Relaxed structures: monolayer ZrS2 on Pd(100)

The learned potential PET-MAD placed the sheet on the contact. DFT then relaxed the sheet and the contact's outer planes.

The sheet on a slab of the contact (Pd70S18Zr9), relaxed in r2SCAN+rVV10:
97
Lattice="0 6.3707 0 -16.5515 -3.1853 0 0 0 27.0272" pbc="T T F"
Pd -14.187 -1.82 7.043
Pd -8.276 -1.593 7.043
Pd -11.822 -0.455 7.043
Pd -5.911 -0.228 7.043
Pd 0 0 7.043
Pd -15.369 0.683 7.043
Pd -9.458 0.91 7.043
Pd -3.547 1.138 7.043
Pd -13.005 2.048 7.043
Pd -7.093 2.275 7.043
Pd -1.182 2.503 7.043
Pd -10.64 3.413 7.043
Pd -4.729 3.64 7.043
Pd -2.364 5.005 7.043
Pd -12.414 -2.389 8.98
Pd -15.96 -1.251 8.98
Pd -10.049 -1.024 8.98
Pd -4.138 -0.796 8.98
Pd -13.596 0.114 8.98
Pd -7.685 0.341 8.98
Pd -1.773 0.569 8.98
Pd -11.231 1.479 8.98
Pd -5.32 1.706 8.98
Pd -14.778 2.617 8.98
Pd -8.867 2.844 8.98
Pd -2.956 3.072 8.98
Pd -6.502 4.209 8.98
Pd -0.591 4.437 8.98
Pd -14.187 -1.82 10.923
Pd -8.276 -1.593 10.923
Pd -11.822 -0.455 10.923
Pd -5.911 -0.228 10.923
Pd 0 0 10.923
Pd -15.369 0.683 10.923
Pd -9.458 0.91 10.923
Pd -3.547 1.138 10.923
Pd -13.005 2.048 10.923
Pd -7.093 2.275 10.923
Pd -1.182 2.503 10.923
Pd -10.64 3.413 10.923
Pd -4.729 3.64 10.923
Pd -2.364 5.005 10.923
Pd -12.414 -2.389 12.883
Pd -15.96 -1.251 12.883
Pd -10.049 -1.024 12.883
Pd -4.138 -0.796 12.883
Pd -13.596 0.114 12.883
Pd -7.685 0.341 12.883
Pd -1.773 0.569 12.883
Pd -11.231 1.479 12.883
Pd -5.32 1.706 12.883
Pd -14.778 2.617 12.883
Pd -8.867 2.844 12.883
Pd -2.956 3.072 12.883
Pd -6.502 4.209 12.883
Pd -0.591 4.437 12.883
Pd -14.214 -1.809 14.827
Pd -3.498 1.134 14.824
Pd -2.334 5.013 14.848
Pd -16.545 -3.167 14.935
Pd -11.833 -0.461 14.88
Pd -15.389 0.695 14.871
Pd -9.493 0.881 14.932
Pd -13.049 2.068 14.908
Pd -7.062 2.303 14.864
Pd -10.724 3.353 14.856
Pd -4.68 3.619 14.915
Pd -8.269 4.764 14.902
Pd -5.91 -0.217 14.96
Pd -1.166 2.521 14.987
S -9.851 4.436 16.637
S -7.912 1.155 16.669
S -5.96 4.457 16.718
S -12.01 1.05 16.793
S -13.753 -1.901 17.038
S -0.682 1.143 17.024
S -4.195 1.2 16.984
S -15.39 1.18 17.121
S -2.435 4.43 17.052
Zr -9.882 0.208 18.034
Zr -11.705 3.304 17.991
Zr -7.938 3.374 17.952
Zr -6.166 0.154 18.265
Zr -4.335 3.332 18.384
Zr -0.689 3.286 18.482
Zr -2.508 0.136 18.609
Zr -15.415 3.28 18.58
Zr -13.551 0.12 18.682
S -9.827 2.3 19.419
S -8.082 -0.946 19.5
S -11.536 -1.005 19.617
S -6.296 2.3 19.633
S -13.385 2.346 19.813
S -4.45 5.45 19.849
S -2.559 2.295 19.938
S -15.416 -0.946 20.005
S -0.684 5.409 19.999

The sheet on a slab of the contact (Pd84S18Zr9), relaxed in r2SCAN+rVV10:
111
Lattice="0 6.3707 0 -16.5515 -3.1853 0 0 0 29.0075" pbc="T T F"
Pd -12.414 -2.389 7.052
Pd -15.96 -1.251 7.052
Pd -10.049 -1.024 7.052
Pd -4.138 -0.796 7.052
Pd -13.596 0.114 7.052
Pd -7.685 0.341 7.052
Pd -1.773 0.569 7.052
Pd -11.231 1.479 7.052
Pd -5.32 1.706 7.052
Pd -14.778 2.617 7.052
Pd -8.867 2.844 7.052
Pd -2.956 3.072 7.052
Pd -6.502 4.209 7.052
Pd -0.591 4.437 7.052
Pd -14.187 -1.82 8.995
Pd -8.276 -1.593 8.995
Pd -11.822 -0.455 8.995
Pd -5.911 -0.228 8.995
Pd 0 0 8.995
Pd -15.369 0.683 8.995
Pd -9.458 0.91 8.995
Pd -3.547 1.138 8.995
Pd -13.005 2.048 8.995
Pd -7.093 2.275 8.995
Pd -1.182 2.503 8.995
Pd -10.64 3.413 8.995
Pd -4.729 3.64 8.995
Pd -2.364 5.005 8.995
Pd -12.414 -2.389 10.939
Pd -15.96 -1.251 10.939
Pd -10.049 -1.024 10.939
Pd -4.138 -0.796 10.939
Pd -13.596 0.114 10.939
Pd -7.685 0.341 10.939
Pd -1.773 0.569 10.939
Pd -11.231 1.479 10.939
Pd -5.32 1.706 10.939
Pd -14.778 2.617 10.939
Pd -8.867 2.844 10.939
Pd -2.956 3.072 10.939
Pd -6.502 4.209 10.939
Pd -0.591 4.437 10.939
Pd -14.187 -1.82 12.894
Pd -8.276 -1.593 12.894
Pd -11.822 -0.455 12.894
Pd -5.911 -0.228 12.894
Pd 0 0 12.894
Pd -15.369 0.683 12.894
Pd -9.458 0.91 12.894
Pd -3.547 1.138 12.894
Pd -13.005 2.048 12.894
Pd -7.093 2.275 12.894
Pd -1.182 2.503 12.894
Pd -10.64 3.413 12.894
Pd -4.729 3.64 12.894
Pd -2.364 5.005 12.894
Pd -12.414 -2.389 14.858
Pd -15.96 -1.251 14.858
Pd -10.049 -1.024 14.858
Pd -4.138 -0.796 14.858
Pd -13.596 0.114 14.858
Pd -7.685 0.341 14.858
Pd -1.773 0.569 14.858
Pd -11.231 1.479 14.858
Pd -5.32 1.706 14.858
Pd -14.778 2.617 14.858
Pd -8.867 2.844 14.858
Pd -2.956 3.072 14.858
Pd -6.502 4.209 14.858
Pd -0.591 4.437 14.858
Pd -16.521 -3.153 16.846
Pd -8.295 -1.582 16.846
Pd -11.791 -0.446 16.824
Pd -3.631 1.072 16.833
Pd -12.953 2.039 16.8
Pd -7.125 2.288 16.802
Pd -14.137 -1.843 16.884
Pd -5.958 -0.205 16.884
Pd -15.37 0.695 16.942
Pd -9.451 0.926 16.916
Pd -1.176 2.487 16.88
Pd -4.74 3.631 16.86
Pd -2.4 4.978 16.904
Pd -10.625 3.431 16.963
S -2.771 2.175 18.604
S -0.82 5.237 18.636
S -15.406 -1.002 18.688
S -4.917 5.145 18.762
S -11.895 -1.035 19.025
S -13.655 2.117 18.956
S -10.142 2.058 18.994
S -6.661 2.191 19.009
S -8.304 -1.093 19.092
Zr -0.845 1.101 19.887
Zr -4.614 1.028 19.962
Zr -2.791 4.304 20.019
Zr -15.623 1.065 20.239
Zr -13.793 -2.129 20.371
Zr -10.148 4.197 20.463
Zr -11.965 1.047 20.573
Zr -8.323 1.006 20.553
Zr -6.459 4.217 20.645
S -2.728 0.033 21.381
S -0.987 3.141 21.464
S -4.446 3.091 21.59
S -15.767 3.215 21.595
S -13.908 -0.007 21.824
S -6.292 0.071 21.783
S -12.017 3.203 21.916
S -10.143 -0.05 21.972
S -8.32 3.151 21.977
